Relaxed surfaces of FeSi (P21/c)

Miller indices refer to the conventional cell with roughly a = 4.4 Å, b = 4.4 Å, c = 9.0 Å, beta = 90.0°. A slab's termination, or an adsorbate's site, needn't be the most stable one. Unless it was free, the lattice is the bulk crystal's, which may come from another functional.

A (100) slab (32 Fe and 32 Si atoms), relaxed in r2SCAN:
64
Lattice="4.351 0 0 0 8.9978 0 0 0 30.6917" pbc="T T F"
Si 3.306 0.559 7.088
Si 3.221 5.058 7.088
Fe 4.187 2.809 7.161
Fe 2.339 7.308 7.161
Si 2.004 2.622 7.954
Si 0.171 7.121 7.955
Fe 1.111 0.398 8.058
Fe 1.064 4.897 8.058
Fe 3.3 3.987 9.325
Fe 3.226 8.486 9.325
Si 4.142 1.765 9.357
Si 2.384 6.264 9.357
Fe 2.054 1.776 10.314
Si 1.159 4.103 10.284
Fe 0.121 6.275 10.314
Si 1.016 8.602 10.284
Fe 4.224 2.659 11.504
Fe 2.303 7.158 11.504
Si 3.299 0.317 11.596
Si 3.228 4.816 11.596
Fe 1.09 0.447 12.486
Si 1.965 2.624 12.492
Fe 1.085 4.946 12.486
Si 0.21 7.123 12.492
Si 4.143 1.772 13.777
Fe 3.281 3.952 13.775
Si 2.384 6.271 13.777
Fe 3.246 8.451 13.775
Si 1.144 4.091 14.679
Si 1.032 8.589 14.679
Fe 2.061 1.738 14.756
Fe 0.115 6.237 14.756
Fe 4.236 2.627 15.935
Fe 2.29 7.126 15.935
Si 3.319 0.274 16.013
Si 3.207 4.773 16.013
Fe 1.105 0.412 16.917
Si 1.967 2.593 16.914
Fe 1.07 4.911 16.917
Si 0.208 7.092 16.914
Si 4.141 1.741 18.199
Fe 3.266 3.918 18.206
Si 2.386 6.24 18.199
Fe 3.261 8.417 18.206
Si 1.123 4.047 19.096
Si 1.052 8.546 19.096
Fe 2.049 1.706 19.188
Fe 0.127 6.205 19.188
Si 3.335 0.262 20.408
Fe 4.23 2.588 20.378
Si 3.192 4.761 20.408
Fe 2.297 7.087 20.378
Si 1.966 2.6 21.335
Si 0.209 7.099 21.335
Fe 1.125 0.378 21.367
Fe 1.051 4.877 21.367
Fe 3.287 3.967 22.634
Fe 3.24 8.466 22.634
Si 4.18 1.743 22.737
Si 2.347 6.242 22.737
Fe 2.012 1.556 23.531
Fe 0.164 6.054 23.531
Si 1.13 3.806 23.604
Si 1.046 8.305 23.604

A (001) slab (32 Fe and 32 Si atoms), relaxed in r2SCAN with the first 32 atoms held:
64
Lattice="4.351 0 0 0 8.863 0 0 0 30.8159" pbc="T T F"
Fe 1.105 3.789 11.569
Fe 1.105 8.221 11.569
Si 3.32 2.873 11.709
Si 3.32 7.304 11.709
Si 1.031 1.559 12.399
Si 1.031 5.99 12.399
Fe 3.246 0.642 12.539
Fe 3.246 5.074 12.539
Fe 2.288 2.814 13.859
Si 0.204 3.805 13.884
Fe 2.288 7.245 13.859
Si 0.204 8.236 13.884
Si 2.38 0.654 14.723
Fe 0.113 1.645 14.748
Si 2.38 5.086 14.723
Fe 0.113 6.077 14.748
Fe 1.071 3.816 16.068
Fe 1.071 8.248 16.068
Si 3.207 2.9 16.208
Si 3.207 7.332 16.208
Si 1.144 1.586 16.898
Si 1.144 6.017 16.898
Fe 3.28 0.669 17.038
Fe 3.28 5.101 17.038
Fe 4.239 2.841 18.358
Si 1.971 3.832 18.383
Fe 4.239 7.272 18.358
Si 1.971 8.263 18.383
Si 4.147 0.681 19.222
Fe 2.063 1.672 19.247
Si 4.147 5.113 19.222
Fe 2.063 6.104 19.247
Fe 1.079 3.848 7.107
Fe 1.079 8.279 7.107
Si 3.294 2.814 7.155
Si 3.294 7.246 7.155
Si 1.159 1.605 7.843
Si 1.159 6.036 7.843
Fe 3.275 0.604 8.001
Fe 3.275 5.036 8.001
Fe 4.263 2.796 9.352
Si 2.033 3.765 9.435
Fe 4.263 7.228 9.352
Si 2.033 8.196 9.435
Si 4.165 0.635 10.213
Fe 2.071 1.601 10.244
Si 4.165 5.067 10.213
Fe 2.071 6.033 10.244
Fe 1.108 3.841 20.588
Fe 1.108 8.273 20.588
Si 3.321 2.916 20.724
Si 3.321 7.348 20.724
Si 1.05 1.619 21.375
Si 1.05 6.05 21.375
Fe 3.246 0.687 21.519
Fe 3.246 5.119 21.519
Fe 2.257 2.89 22.911
Fe 2.257 7.322 22.911
Si 0.151 3.903 22.98
Si 0.151 8.335 22.98
Si 2.303 0.67 23.707
Si 2.303 5.101 23.707
Fe 0.102 1.705 23.77
Fe 0.102 6.136 23.77

A (10-4) slab (48 Fe and 48 Si atoms), relaxed in r2SCAN:
96
Lattice="4.351 0 0 0 19.8303 0 0 0 24.8749" pbc="T T F"
Si 4.158 1.366 7.059
Si 2.37 11.28 7.059
Fe 4.118 3.72 7.21
Fe 3.347 6.315 7.153
Fe 2.409 13.636 7.21
Fe 3.18 16.231 7.153
Si 3.218 8.708 7.334
Si 3.309 18.623 7.333
Si 1.174 7.153 7.401
Si 1.002 17.068 7.401
Fe 2.02 2.226 7.491
Fe 0.156 12.141 7.491
Si 1.912 4.553 7.699
Si 0.263 14.468 7.699
Fe 1.005 9.594 7.763
Fe 1.171 19.509 7.763
Fe 3.248 0.339 9.124
Si 4.131 5.343 9.105
Fe 3.278 10.255 9.125
Si 2.396 15.258 9.105
Fe 4.264 7.676 9.263
Fe 2.263 17.59 9.263
Si 3.282 2.697 9.407
Si 3.245 12.613 9.408
Si 1 1.253 9.474
Fe 2.039 6.185 9.546
Si 1.175 11.168 9.474
Fe 0.137 16.1 9.547
Fe 1.078 3.598 9.693
Fe 1.098 13.513 9.693
Si 2.013 8.487 9.77
Si 0.163 18.402 9.769
Fe 3.228 4.298 11.135
Si 4.161 9.291 11.093
Fe 3.299 14.213 11.135
Si 2.366 19.206 11.093
Fe 2.278 1.694 11.305
Fe 4.249 11.609 11.305
Si 1.016 5.184 11.444
Si 3.306 6.682 11.424
Si 1.16 15.099 11.444
Si 3.221 16.598 11.424
Fe 0.103 0.228 11.568
Fe 2.073 10.143 11.568
Fe 1.095 7.54 11.698
Fe 1.081 17.455 11.698
Si 0.183 2.552 11.781
Si 1.992 12.467 11.781
Si 2.359 3.329 13.094
Si 4.168 13.245 13.094
Fe 3.256 8.257 13.177
Fe 3.27 18.172 13.177
Fe 2.278 5.653 13.307
Fe 4.248 15.569 13.307
Si 3.191 0.698 13.431
Si 3.335 10.613 13.431
Si 1.045 9.114 13.451
Si 1.13 19.029 13.451
Fe 0.102 4.187 13.57
Fe 2.073 14.103 13.57
Fe 1.052 1.583 13.74
Fe 1.123 11.498 13.74
Si 0.19 6.505 13.782
Si 1.985 16.421 13.782
Si 2.338 7.309 15.105
Si 4.188 17.224 15.106
Fe 3.253 2.283 15.182
Fe 3.273 12.198 15.181
Fe 2.312 9.611 15.328
Fe 4.214 19.526 15.328
Si 3.176 4.628 15.401
Si 3.351 14.543 15.401
Si 1.106 3.184 15.467
Si 1.069 13.099 15.467
Fe 0.087 8.121 15.612
Fe 2.088 18.036 15.612
Fe 1.073 5.542 15.75
Si 1.955 0.538 15.77
Si 0.22 10.453 15.77
Fe 1.103 15.457 15.751
Fe 3.346 6.202 17.112
Fe 3.18 16.117 17.112
Si 4.088 1.328 17.176
Si 2.439 11.243 17.176
Fe 4.195 3.655 17.384
Fe 2.331 13.57 17.384
Si 1.133 7.088 17.541
Si 3.177 8.644 17.474
Si 1.042 17.003 17.542
Si 3.349 18.559 17.474
Fe 1.942 2.161 17.665
Fe 1.004 9.481 17.721
Fe 0.233 12.076 17.665
Fe 1.171 19.396 17.721
Si 1.981 4.516 17.816
Si 0.193 14.431 17.816

A (104) slab (48 Fe and 48 Si atoms), relaxed in r2SCAN:
96
Lattice="4.351 0 0 0 19.9274 0 0 0 24.9369" pbc="T T F"
Fe 2.381 4.623 7.125
Si 3.32 9.696 7.095
Fe 4.145 14.587 7.125
Si 3.207 19.659 7.095
Si 2.381 2.306 7.354
Fe 3.136 7.383 7.372
Si 4.145 12.27 7.354
Fe 3.39 17.347 7.371
Si 0.252 3.822 7.504
Si 1.923 13.786 7.504
Si 0.961 6.382 7.618
Fe 1.102 8.784 7.623
Si 1.215 16.346 7.618
Fe 1.073 18.748 7.624
Fe 0.162 1.449 7.813
Fe 2.013 11.412 7.813
Fe 2.284 0.779 9.13
Si 3.357 5.594 9.054
Fe 4.243 10.743 9.13
Si 3.169 15.558 9.054
Fe 3.293 3.279 9.337
Fe 3.234 13.243 9.337
Si 4.165 8.364 9.453
Si 2.362 18.328 9.453
Fe 1.13 4.909 9.6
Si 1.982 9.867 9.558
Fe 1.045 14.873 9.6
Si 0.194 19.831 9.558
Fe 2.063 7.406 9.711
Fe 0.113 17.369 9.712
Si 1.08 2.592 9.863
Si 1.095 12.556 9.863
Si 3.351 1.706 11.088
Fe 4.239 6.787 11.107
Si 3.175 11.669 11.088
Fe 2.287 16.75 11.108
Fe 3.251 9.333 11.334
Fe 3.275 19.296 11.335
Si 4.166 4.374 11.367
Si 2.361 14.338 11.367
Si 1.981 5.899 11.545
Si 0.195 15.863 11.545
Fe 1.136 0.941 11.622
Fe 1.04 10.905 11.621
Fe 2.081 3.487 11.811
Fe 0.095 13.451 11.812
Si 1.122 8.574 11.881
Si 1.054 18.538 11.881
Fe 4.256 2.837 13.125
Si 3.229 7.713 13.056
Fe 2.27 12.8 13.125
Si 3.297 17.677 13.056
Fe 3.311 5.383 13.315
Fe 3.215 15.346 13.315
Si 4.157 0.425 13.392
Si 2.37 10.389 13.392
Si 1.991 1.95 13.57
Fe 1.1 6.955 13.602
Si 0.185 11.914 13.57
Fe 1.076 16.919 13.602
Si 1.176 4.618 13.849
Fe 0.112 9.501 13.829
Si 1 14.582 13.849
Fe 2.064 19.465 13.83
Si 3.256 3.732 15.074
Si 3.271 13.695 15.074
Fe 2.289 8.882 15.225
Fe 4.238 18.846 15.226
Fe 3.306 1.415 15.337
Fe 3.221 11.378 15.337
Si 2.369 6.421 15.379
Si 4.157 16.385 15.379
Si 0.187 7.924 15.484
Si 1.989 17.887 15.484
Fe 1.117 3.045 15.6
Fe 1.058 13.009 15.6
Fe 0.109 5.545 15.807
Fe 2.067 15.508 15.807
Si 1.182 0.73 15.883
Si 0.993 10.693 15.883
Fe 2.338 4.875 17.123
Fe 4.189 14.839 17.124
Fe 3.249 7.504 17.313
Si 3.391 9.906 17.319
Fe 3.278 17.467 17.314
Si 3.136 19.869 17.319
Si 2.428 2.502 17.433
Si 4.098 12.465 17.433
Si 0.206 4.018 17.583
Fe 1.215 8.904 17.566
Si 1.97 13.981 17.583
Fe 0.961 18.868 17.565
Fe 0.206 1.701 17.812
Si 1.031 6.592 17.842
Fe 1.97 11.664 17.812
Si 1.144 16.555 17.842

A (102) slab (32 Fe and 32 Si atoms), relaxed in r2SCAN:
64
Lattice="4.351 0 0 0 12.668 0 0 0 26.4114" pbc="T T F"
Si 2.246 4.17 7.084
Si 4.28 10.504 7.084
Si 3.157 1.468 7.656
Fe 0.062 3.414 7.71
Si 3.369 7.802 7.656
Fe 2.114 9.748 7.71
Fe 1.01 0.86 8.367
Fe 1.166 7.194 8.367
Fe 3.226 5.674 8.589
Fe 3.3 12.008 8.589
Fe 2.278 3.117 9.208
Fe 4.248 9.451 9.208
Si 1.02 5.047 9.294
Si 1.155 11.381 9.294
Si 0.193 2.455 9.92
Si 1.982 8.789 9.92
Si 2.386 0.941 10.219
Si 4.14 7.275 10.219
Si 3.309 4.653 10.764
Si 3.218 10.987 10.764
Fe 0.132 0.232 10.904
Fe 2.043 6.566 10.904
Fe 1.1 4.112 11.501
Fe 1.076 10.446 11.501
Fe 3.248 2.508 11.751
Fe 3.279 8.842 11.751
Fe 2.294 0.041 12.357
Fe 4.232 6.375 12.357
Si 1.037 1.973 12.496
Si 1.138 8.307 12.496
Si 1.964 5.666 13.055
Si 0.211 12 13.055
Si 4.14 4.168 13.356
Si 2.387 10.502 13.356
Si 3.314 1.526 13.915
Si 3.213 7.86 13.915
Fe 2.057 3.459 14.054
Fe 0.119 9.793 14.054
Fe 1.103 0.991 14.661
Fe 1.072 7.325 14.661
Fe 3.275 5.722 14.911
Fe 3.251 12.056 14.911
Fe 4.219 3.268 15.507
Fe 2.308 9.602 15.507
Si 1.133 5.181 15.647
Si 1.042 11.515 15.647
Si 1.965 2.559 16.192
Si 0.211 8.893 16.192
Si 4.158 1.045 16.491
Si 2.369 7.379 16.491
Si 3.196 4.787 17.118
Si 3.331 11.121 17.118
Fe 2.073 0.383 17.203
Fe 0.103 6.717 17.203
Fe 1.051 4.16 17.823
Fe 1.124 10.494 17.823
Fe 3.342 2.64 18.044
Fe 3.185 8.974 18.044
Fe 4.289 0.086 18.701
Fe 2.237 6.42 18.701
Si 1.194 2.031 18.755
Si 0.981 8.365 18.755
Si 0.071 5.664 19.327
Si 2.105 11.998 19.327

A (10-2) slab (32 Fe and 32 Si atoms), relaxed in r2SCAN:
64
Lattice="4.351 0 0 0 12.5916 0 0 0 26.3496" pbc="T T F"
Si 3.098 5.469 7.042
Si 3.429 11.765 7.042
Si 4.228 1.663 7.611
Si 2.299 7.958 7.611
Fe 0.928 6.079 7.751
Fe 1.247 12.375 7.751
Fe 2.08 2.376 8.206
Fe 0.095 8.672 8.206
Fe 4.258 3.897 8.443
Fe 2.268 10.193 8.443
Fe 3.248 0.101 9.243
Si 2.028 4.487 9.209
Fe 3.279 6.396 9.243
Si 0.148 10.783 9.209
Si 1.001 0.845 9.874
Si 1.174 7.141 9.874
Si 3.29 2.279 10.227
Si 3.237 8.575 10.227
Fe 1.086 3.013 10.741
Fe 1.09 9.309 10.741
Si 4.157 4.862 10.799
Si 2.37 11.158 10.799
Fe 2.071 5.495 11.486
Fe 0.105 11.791 11.486
Fe 2.31 0.701 11.713
Fe 4.216 6.997 11.713
Si 0.211 1.345 12.415
Fe 3.25 3.204 12.396
Si 1.964 7.641 12.415
Fe 3.277 9.5 12.396
Si 1.035 3.922 12.931
Si 1.14 10.217 12.931
Si 3.316 5.379 13.419
Si 3.211 11.674 13.419
Si 2.387 1.659 13.934
Si 4.14 7.955 13.934
Fe 1.101 6.096 13.953
Fe 1.074 12.392 13.953
Fe 0.135 2.304 14.637
Fe 2.041 8.599 14.637
Fe 2.28 3.805 14.863
Fe 4.246 10.101 14.863
Si 0.194 4.438 15.55
Fe 3.265 6.287 15.609
Si 1.981 10.734 15.55
Fe 3.261 12.583 15.609
Si 1.114 0.725 16.122
Si 1.061 7.021 16.122
Si 3.177 2.159 16.476
Si 3.35 8.455 16.476
Fe 1.072 2.904 17.106
Si 2.324 4.813 17.14
Fe 1.103 9.2 17.106
Si 4.203 11.109 17.14
Fe 0.093 5.403 17.907
Fe 2.083 11.699 17.907
Fe 4.256 0.628 18.143
Fe 2.271 6.924 18.143
Fe 3.423 3.221 18.598
Fe 3.103 9.517 18.598
Si 2.052 1.342 18.738
Si 0.123 7.638 18.738
Si 1.254 3.832 19.307
Si 0.922 10.128 19.307

A (012) slab (64 Fe and 64 Si atoms), relaxed in r2SCAN:
128
Lattice="8.863 0 0 0.0544 12.5173 0 0 0 26.9402" pbc="T T F"
Si 3.847 7.583 7.046
Si 8.278 7.583 7.046
Si 2.853 3.586 7.743
Si 7.284 3.586 7.743
Fe 1.628 7.921 7.663
Fe 6.06 7.921 7.663
Si 2.881 9.907 7.697
Si 7.312 9.907 7.697
Fe 0.617 4.104 8.27
Fe 5.048 4.104 8.27
Fe 0.643 10.211 8.284
Fe 5.075 10.211 8.284
Si 3.837 12.191 8.271
Si 8.268 12.191 8.271
Fe 2.774 5.824 8.498
Fe 7.206 5.824 8.498
Fe 1.606 0.213 8.974
Fe 6.037 0.213 8.974
Fe 3.912 1.887 9.13
Fe 8.343 1.887 9.13
Si 0.592 6.321 9.109
Si 5.023 6.321 9.109
Fe 3.815 8.222 9.295
Fe 8.246 8.222 9.295
Si 1.674 2.52 9.632
Si 6.105 2.52 9.632
Si 1.609 8.708 9.936
Si 6.041 8.708 9.936
Fe 2.823 10.663 9.971
Fe 7.255 10.663 9.971
Si 3.812 4.211 10.174
Si 8.244 4.211 10.174
Si 0.637 11.309 10.467
Si 5.068 11.309 10.467
Fe 1.655 4.897 10.67
Fe 6.086 4.897 10.67
Si 2.882 0.463 10.879
Si 7.313 0.463 10.879
Si 2.898 6.809 10.906
Si 7.329 6.809 10.906
Fe 0.653 1.112 11.382
Fe 5.085 1.112 11.382
Fe 0.659 7.343 11.515
Fe 5.09 7.343 11.515
Si 3.822 9.23 11.517
Si 8.254 9.23 11.517
Fe 2.816 2.727 11.644
Fe 7.247 2.727 11.644
Fe 1.657 9.782 12.164
Fe 6.089 9.782 12.164
Si 0.648 3.285 12.301
Si 5.08 3.285 12.301
Fe 3.823 5.162 12.335
Fe 8.254 5.162 12.335
Fe 3.85 11.411 12.365
Fe 8.281 11.411 12.365
Si 1.62 12.051 12.862
Si 6.051 12.051 12.862
Si 1.586 5.703 12.971
Si 6.018 5.703 12.971
Fe 2.837 7.628 13.126
Fe 7.269 7.628 13.126
Si 3.813 1.178 13.285
Si 8.244 1.178 13.285
Si 0.673 8.314 13.656
Si 5.105 8.314 13.656
Fe 1.648 1.864 13.814
Fe 6.08 1.864 13.814
Si 2.9 3.789 13.969
Si 7.331 3.789 13.969
Si 2.921 9.959 14.078
Si 7.352 9.959 14.078
Fe 0.663 4.331 14.605
Fe 5.095 4.331 14.605
Si 3.838 6.208 14.639
Si 8.269 6.208 14.639
Fe 0.691 10.599 14.575
Fe 5.122 10.599 14.575
Fe 2.883 12.228 14.777
Fe 7.315 12.228 14.777
Fe 1.67 6.766 15.296
Fe 6.101 6.766 15.296
Si 0.664 0.263 15.423
Si 5.095 0.263 15.423
Fe 3.827 2.149 15.425
Fe 8.259 2.149 15.425
Fe 3.833 8.381 15.558
Fe 8.264 8.381 15.558
Si 1.588 2.684 16.034
Si 6.019 2.684 16.034
Si 1.604 9.029 16.061
Si 6.036 9.029 16.061
Fe 2.831 4.596 16.27
Fe 7.262 4.596 16.27
Si 3.904 10.701 16.473
Si 8.335 10.701 16.473
Si 0.674 5.281 16.766
Si 5.105 5.281 16.766
Si 2.877 0.785 17.004
Si 7.308 0.785 17.004
Fe 1.717 11.347 16.97
Fe 6.149 11.347 16.97
Si 2.812 6.973 17.308
Si 7.244 6.973 17.308
Fe 0.671 1.271 17.645
Fe 5.103 1.271 17.645
Si 3.894 3.171 17.831
Si 8.326 3.171 17.831
Fe 0.574 7.605 17.81
Fe 5.006 7.605 17.81
Fe 2.88 9.279 17.966
Fe 7.312 9.279 17.966
Fe 1.712 3.668 18.443
Fe 6.143 3.668 18.443
Fe 3.869 5.388 18.67
Fe 8.3 5.388 18.67
Si 0.704 9.819 18.669
Si 5.135 9.819 18.669
Fe 3.897 11.799 18.657
Fe 8.329 11.799 18.657
Si 1.633 5.906 19.197
Si 6.065 5.906 19.197
Si 1.66 12.102 19.243
Si 6.091 12.102 19.243
Fe 2.858 1.571 19.277
Fe 7.289 1.571 19.277
Si 0.639 1.909 19.894
Si 5.07 1.909 19.894
